Relaxed point defects in SiGeS3 (P21/c)

Each is one defect in a periodic cell, named by the atoms that it adds and removes. Nearby atoms may have rearranged, and its site needn't be the most stable one. Unless it was free, the lattice is the bulk crystal's, which may come from another functional.

One Ge vacancy (Ge11S36Si12), relaxed in r2SCAN:
59
Lattice="0 10.0599 0 -9.7044 0 5.6779 -5.5812 0 18.9638" pbc="T T T"
Ge -1.104 0.53 1.043
Si -2.762 7.475 1.923
S -0.967 8.511 2.131
S -2.288 5.444 2.255
S -4.388 8.212 3.151
Ge -1.886 3.303 4.885
Si -3.649 8.392 5.152
S -1.605 7.731 5.435
S -3.419 0.38 5.83
S -6.074 2.616 5.768
S -5.247 7.505 6.234
S -9.572 3.494 6.549
S -8.462 0.302 6.761
Si -7.857 2.312 6.916
Ge -9.641 5.621 7.789
S -3.844 4.976 8.039
Si -4.556 6.964 8.218
S -6.934 2.581 8.879
S -2.852 8.041 8.867
S -6.384 7.072 9.351
S -10.201 1.295 9.919
S -9.557 4.529 10.154
Si -8.514 2.686 10.257
Ge -3.596 3.547 10.877
Si -5.736 7.717 11.296
S -4.998 9.682 11.264
Ge -10.994 9.886 11.615
S -4.046 6.569 11.893
S -7.613 2.434 12.154
S -7.507 7.426 12.479
S -11.14 3.09 12.912
Si -9.349 2.099 13.379
S -9.759 10.048 13.412
Ge -4.508 1.413 14.125
Ge -11.362 5.728 14.078
S -5.846 5.189 14.529
Si -6.737 7.118 14.459
S -5.092 8.401 14.89
S -8.592 2.579 15.312
S -8.469 7.296 15.714
S -12.011 1.583 16.011
Si -10.37 2.764 16.512
S -11.204 4.755 16.461
Ge -12.553 8.73 16.959
Ge -5.627 4.323 17.12
S -6.833 9.797 17.539
Si -7.652 7.821 17.639
S -5.908 6.727 18.125
S -9.525 2.461 18.463
S -9.318 7.696 18.945
S -12.937 3.461 19.113
S -12.126 0.315 19.699
Si -11.275 2.234 19.679
Ge -13.425 6.278 20.062
S -10.576 2.841 21.612
S -14.059 1.855 22.233
Si -12.381 3.037 22.759
S -13.095 5.036 22.775
Ge -14.377 8.761 23.054
